Relaxed structures from a DFT study of atomic H adsorbed on 4H-SiC(000-1), with one H on each top C atom

They can include metastable forms and reference structures, such as a clean host or a free molecule. Learned potentials proposed many of the starting structures, and made any amorphous part.

A slab (C48H25Si48, net moment 1 μB), relaxed in r2SCAN+rVV10 with the first 36 atoms held:
121
Lattice="10.6518 0 0 -5.3259 9.2248 0 0 0 28" pbc="T T F"
H 0 0 5
H 5.326 0 5
H 2.663 1.537 5
H 7.989 1.537 5
H 0 3.075 5
H 5.326 3.075 5
H -2.663 4.612 5
H 2.663 4.612 5
H 0 6.15 5
H 5.326 6.15 5
H -2.663 7.687 5
H 2.663 7.687 5
Si 0 0 6.491
Si 5.326 0 6.491
Si 2.663 1.537 6.491
Si 7.989 1.537 6.491
Si 0 3.075 6.491
Si 5.326 3.075 6.491
Si -2.663 4.612 6.491
Si 2.663 4.612 6.491
Si 0 6.15 6.491
Si 5.326 6.15 6.491
Si -2.663 7.687 6.491
Si 2.663 7.687 6.491
C 3.551 0 7.114
C 8.877 0 7.114
C 0.888 1.537 7.114
C 6.213 1.537 7.114
C -1.775 3.075 7.114
C 3.551 3.075 7.114
C 0.888 4.612 7.114
C 6.213 4.612 7.114
C -1.775 6.15 7.114
C 3.551 6.15 7.114
C -4.438 7.687 7.114
C 0.888 7.687 7.114
Si 3.551 0 9.005
Si 8.877 0 9.005
Si 0.888 1.537 9.005
Si 6.214 1.537 9.005
Si -1.775 3.075 9.005
Si 3.551 3.075 9.005
Si 0.888 4.612 9.005
Si 6.213 4.612 9.005
Si -1.775 6.15 9.005
Si 3.551 6.15 9.005
Si -4.438 7.687 9.005
Si 0.888 7.687 9.005
C 0 0 9.639
C 5.326 0 9.639
C 2.663 1.537 9.639
C 7.989 1.537 9.639
C 0 3.075 9.639
C 5.326 3.075 9.639
C -2.663 4.612 9.639
C 2.663 4.612 9.639
C 0 6.15 9.639
C 5.326 6.15 9.639
C -2.663 7.687 9.639
C 2.663 7.687 9.639
Si 0 0 11.522
Si 5.326 0 11.522
Si 2.663 1.538 11.522
Si 7.989 1.537 11.522
Si 0 3.075 11.522
Si 5.326 3.075 11.522
Si -2.663 4.613 11.522
Si 2.663 4.612 11.522
Si 0 6.15 11.522
Si 5.326 6.15 11.522
Si -2.663 7.688 11.522
Si 2.663 7.687 11.522
C 1.775 0 12.152
C 7.101 0 12.152
C -0.888 1.538 12.152
C 4.438 1.537 12.152
C 1.775 3.075 12.152
C 7.101 3.075 12.151
C -0.888 4.612 12.152
C 4.438 4.613 12.152
C -3.551 6.15 12.152
C 1.775 6.15 12.152
C -0.888 7.687 12.152
C 4.438 7.687 12.153
Si 1.775 0 14.043
Si 7.101 0 14.043
Si -0.888 1.538 14.043
Si 4.437 1.536 14.043
Si 1.775 3.075 14.043
Si 7.101 3.075 14.041
Si -0.887 4.612 14.043
Si 4.438 4.613 14.043
Si -3.551 6.151 14.043
Si 1.775 6.15 14.043
Si -0.888 7.687 14.043
Si 4.438 7.688 14.044
C 0 0 14.64
C 5.325 0 14.64
C 2.663 1.538 14.64
C 7.989 1.538 14.639
C 0 3.075 14.64
C 5.325 3.075 14.636
C -2.663 4.613 14.636
C 2.663 4.613 14.64
C 0 6.15 14.64
C 5.326 6.15 14.64
C -2.663 7.688 14.64
C 2.663 7.688 14.64
H 0 0.001 15.741
H 5.325 0.001 15.741
H 2.663 1.537 15.741
H 7.987 1.54 15.74
H -0.001 3.075 15.741
H 5.327 3.075 15.739
H 2.663 4.613 15.741
H 7.988 4.611 15.739
H 0 6.149 15.741
H 5.326 6.148 15.741
H -2.664 7.687 15.741
H 2.662 7.688 15.741
H 6.863 3.345 17.287

A slab (C48H25Si48, net moment 1 μB), relaxed in r2SCAN+rVV10 with the first 36 atoms held:
121
Lattice="10.6518 0 0 -5.3259 9.2248 0 0 0 28" pbc="T T F"
H 0 0 5
H 5.326 0 5
H 2.663 1.537 5
H 7.989 1.537 5
H 0 3.075 5
H 5.326 3.075 5
H -2.663 4.612 5
H 2.663 4.612 5
H 0 6.15 5
H 5.326 6.15 5
H -2.663 7.687 5
H 2.663 7.687 5
Si 0 0 6.491
Si 5.326 0 6.491
Si 2.663 1.537 6.491
Si 7.989 1.537 6.491
Si 0 3.075 6.491
Si 5.326 3.075 6.491
Si -2.663 4.612 6.491
Si 2.663 4.612 6.491
Si 0 6.15 6.491
Si 5.326 6.15 6.491
Si -2.663 7.687 6.491
Si 2.663 7.687 6.491
C 3.551 0 7.114
C 8.877 0 7.114
C 0.888 1.537 7.114
C 6.213 1.537 7.114
C -1.775 3.075 7.114
C 3.551 3.075 7.114
C 0.888 4.612 7.114
C 6.213 4.612 7.114
C -1.775 6.15 7.114
C 3.551 6.15 7.114
C -4.438 7.687 7.114
C 0.888 7.687 7.114
Si 3.551 0 9.005
Si 8.877 0 9.005
Si 0.888 1.537 9.005
Si 6.214 1.538 9.005
Si -1.775 3.075 9.005
Si 3.551 3.075 9.005
Si 0.888 4.612 9.005
Si 6.213 4.612 9.005
Si -1.775 6.15 9.005
Si 3.551 6.15 9.005
Si -4.438 7.687 9.005
Si 0.888 7.687 9.005
C 0 0 9.64
C 5.326 0 9.639
C 2.663 1.537 9.64
C 7.989 1.537 9.639
C 0 3.075 9.639
C 5.326 3.075 9.64
C -2.663 4.612 9.639
C 2.663 4.612 9.639
C 0 6.15 9.639
C 5.326 6.15 9.64
C -2.663 7.687 9.639
C 2.663 7.687 9.639
Si 0 0 11.523
Si 5.327 0.001 11.522
Si 2.663 1.537 11.523
Si 7.989 1.537 11.523
Si 0.001 3.074 11.522
Si 5.326 3.075 11.523
Si -2.664 4.612 11.523
Si 2.664 4.611 11.523
Si 0 6.15 11.522
Si 5.326 6.15 11.523
Si -2.664 7.687 11.522
Si 2.664 7.688 11.523
C 1.775 0 12.154
C 7.101 0 12.153
C -0.887 1.537 12.153
C 4.439 1.537 12.154
C 1.776 3.075 12.153
C 7.101 3.075 12.154
C -0.888 4.612 12.151
C 4.439 4.612 12.154
C -3.551 6.15 12.153
C 1.776 6.15 12.151
C -0.888 7.688 12.151
C 4.438 7.687 12.154
Si 1.775 0 14.045
Si 7.101 -0.001 14.045
Si -0.887 1.537 14.045
Si 4.439 1.538 14.045
Si 1.776 3.075 14.045
Si 7.101 3.074 14.045
Si -0.889 4.608 14.042
Si 4.439 4.612 14.045
Si -3.55 6.149 14.045
Si 1.78 6.149 14.042
Si -0.89 7.691 14.042
Si 4.439 7.687 14.045
C 0 0 14.642
C 5.326 0 14.641
C 2.663 1.538 14.641
C 7.989 1.537 14.641
C 0 3.075 14.641
C 5.326 3.075 14.642
C -2.662 4.612 14.641
C 2.663 4.612 14.641
C 0 6.15 14.622
C 5.327 6.149 14.641
C -2.663 7.687 14.641
C 2.663 7.687 14.641
H 0 0 15.743
H 2.663 1.538 15.742
H 7.99 1.536 15.742
H 0 3.078 15.742
H 5.326 3.075 15.743
H -2.66 4.613 15.742
H 2.661 4.614 15.742
H 5.327 6.149 15.742
H 0 6.15 15.746
H -2.66 7.686 15.742
H 2.661 7.685 15.742
H 0 9.221 15.742
H 0.001 6.154 17.287

A slab (C48H25Si48, net moment 1 μB), relaxed in r2SCAN+rVV10 with the first 36 atoms held:
121
Lattice="10.6518 0 0 -5.3259 9.2248 0 0 0 28" pbc="T T F"
H 0 0 5
H 5.326 0 5
H 2.663 1.537 5
H 7.989 1.537 5
H 0 3.075 5
H 5.326 3.075 5
H -2.663 4.612 5
H 2.663 4.612 5
H 0 6.15 5
H 5.326 6.15 5
H -2.663 7.687 5
H 2.663 7.687 5
Si 0 0 6.491
Si 5.326 0 6.491
Si 2.663 1.537 6.491
Si 7.989 1.537 6.491
Si 0 3.075 6.491
Si 5.326 3.075 6.491
Si -2.663 4.612 6.491
Si 2.663 4.612 6.491
Si 0 6.15 6.491
Si 5.326 6.15 6.491
Si -2.663 7.687 6.491
Si 2.663 7.687 6.491
C 3.551 0 7.114
C 8.877 0 7.114
C 0.888 1.537 7.114
C 6.213 1.537 7.114
C -1.775 3.075 7.114
C 3.551 3.075 7.114
C 0.888 4.612 7.114
C 6.213 4.612 7.114
C -1.775 6.15 7.114
C 3.551 6.15 7.114
C -4.438 7.687 7.114
C 0.888 7.687 7.114
Si 3.551 0 9.005
Si 8.877 0 9.005
Si 0.888 1.537 9.005
Si 6.214 1.537 9.005
Si -1.775 3.075 9.005
Si 3.551 3.075 9.005
Si 0.888 4.612 9.005
Si 6.214 4.612 9.005
Si -1.775 6.15 9.005
Si 3.551 6.15 9.005
Si -4.438 7.687 9.005
Si 0.888 7.687 9.005
C 0 0 9.639
C 5.326 0 9.639
C 2.663 1.537 9.639
C 7.989 1.537 9.639
C 0 3.075 9.639
C 5.326 3.075 9.639
C -2.663 4.612 9.639
C 2.663 4.612 9.639
C 0 6.15 9.639
C 5.326 6.15 9.639
C -2.663 7.687 9.639
C 2.663 7.687 9.639
Si 0 0 11.523
Si 5.326 0 11.523
Si 2.663 1.537 11.522
Si 7.989 1.537 11.523
Si 0 3.075 11.523
Si 5.326 3.075 11.523
Si -2.663 4.612 11.523
Si 2.663 4.612 11.523
Si 0 6.149 11.523
Si 5.326 6.15 11.523
Si -2.663 7.687 11.522
Si 2.663 7.687 11.523
C 1.775 0 12.152
C 7.102 0 12.153
C -0.887 1.537 12.153
C 4.439 1.537 12.152
C 1.775 3.075 12.153
C 7.101 3.075 12.153
C -0.888 4.612 12.153
C 4.438 4.612 12.153
C -3.551 6.149 12.153
C 1.776 6.15 12.153
C -0.887 7.687 12.152
C 4.438 7.687 12.153
Si 1.775 0 14.043
Si 7.103 0 14.043
Si -0.887 1.537 14.044
Si 4.439 1.538 14.043
Si 1.775 3.076 14.043
Si 7.101 3.075 14.044
Si -0.888 4.612 14.044
Si 4.438 4.612 14.044
Si -3.551 6.149 14.043
Si 1.775 6.15 14.044
Si -0.887 7.687 14.043
Si 4.439 7.687 14.044
C 0 0 14.641
C 5.327 0 14.638
C 2.663 1.538 14.638
C 7.989 1.537 14.641
C 0 3.075 14.641
C 5.326 3.074 14.641
C -2.663 4.612 14.64
C 2.663 4.612 14.641
C 0 6.15 14.641
C 5.326 6.149 14.641
C -2.663 7.687 14.638
C 2.663 7.687 14.641
H 0.002 0 15.742
H 5.326 0 15.74
H 2.663 1.537 15.74
H 7.989 1.537 15.742
H 0.001 3.075 15.742
H 5.325 3.073 15.742
H -2.663 4.612 15.742
H 2.663 4.612 15.742
H 5.327 6.149 15.742
H -0.001 6.151 15.742
H -2.663 7.687 15.74
H 2.663 7.688 15.742
H -1.769 9.206 17.256
